Relaxed structures from a DFT study of the gas-phase reaction WCl5 + SiH3OSiOSiH3 → W(SiCl(OSiH3)2)Cl4; second reactant: a molecular model of a twofold Si, surface modeled: silica

They can include metastable forms and fragments. Learned potentials proposed many of the starting structures.

A free molecule (5 Cl, 6 H, 2 O, 3 Si and 1 W atoms, doublet), relaxed in ωB97X-D3(BJ):
17
pbc="F F F"
W -0.336 2.263 0.126
Cl 1.373 3.715 0.314
Cl -0.122 1.806 2.367
Cl -2.342 3.271 0.082
Cl 0.126 2.096 -2.117
Si 0.151 -1.485 2.817
H 1.084 -0.778 3.721
H 0.346 -2.95 2.939
H -1.256 -1.138 3.124
O 0.496 -1.094 1.247
Si 0.1 -0.184 -0.006
Cl -1.99 0.109 -0.103
O 0.637 -0.93 -1.315
Si 0.466 -1.116 -2.95
H 0.681 -2.555 -3.235
H -0.901 -0.721 -3.361
H 1.487 -0.308 -3.651

The products' complex (5 Cl, 6 H, 2 O, 3 Si and 1 W atoms, doublet), relaxed in ωB97X-D3(BJ):
17
pbc="F F F"
W -2.191 0.256 -0.615
Cl -2.796 1.299 -2.516
Cl -0.93 -0.888 1.511
Cl -1.685 -1.604 -1.864
Cl -1.845 2.317 0.337
Cl -3.947 -0.482 0.573
Si 1.414 -2.609 -1.159
H 1.169 -2.733 -2.613
H 2.824 -2.955 -0.856
H 0.504 -3.485 -0.387
O 1.207 -1.034 -0.695
Si 0.213 0.019 -0.017
O 1.113 1.205 0.567
Si 1.2 2.417 1.69
H 0.259 2.142 2.8
H 0.9 3.714 1.045
H 2.592 2.42 2.2
